Relaxed surfaces of Y2CaS4 (I-4m2)

Miller indices refer to the conventional cell with roughly a = 5.5 Å, c = 11.1 Å. A slab's termination, or an adsorbate's site, needn't be the most stable one. Unless it was free, the lattice is the bulk crystal's, which may come from another functional.

A (100) slab (4 Ca, 16 S and 8 Y atoms), relaxed in r2SCAN+rVV10:
28
Lattice="5.5345 0 0 0 11.1416 0 0 0 23.6017" pbc="T T F"
S 2.767 5.666 7.253
Ca 2.767 2.654 7.529
S 0 8.226 7.648
S 0 2.936 7.657
Y 2.767 8.426 7.737
S 2.767 11.014 7.694
Y 0 5.577 7.852
Y 0 2.76 10.349
Y 2.767 0.013 10.357
S 2.767 2.712 10.351
S 0 5.504 10.44
Ca 0 8.403 10.443
S 2.767 8.434 10.42
S 0 0.094 10.499
S 2.767 5.665 13.102
Ca 2.767 2.832 13.159
S 0 2.863 13.182
Y 0 5.584 13.245
S 2.767 11.075 13.162
S 0 8.283 13.251
Y 2.767 8.331 13.253
Y 2.767 0.006 15.749
Y 0 2.855 15.864
S 0 5.443 15.908
S 2.767 8.507 15.945
S 2.767 2.656 15.954
Ca 0 8.225 16.072
S 0 0.095 16.349
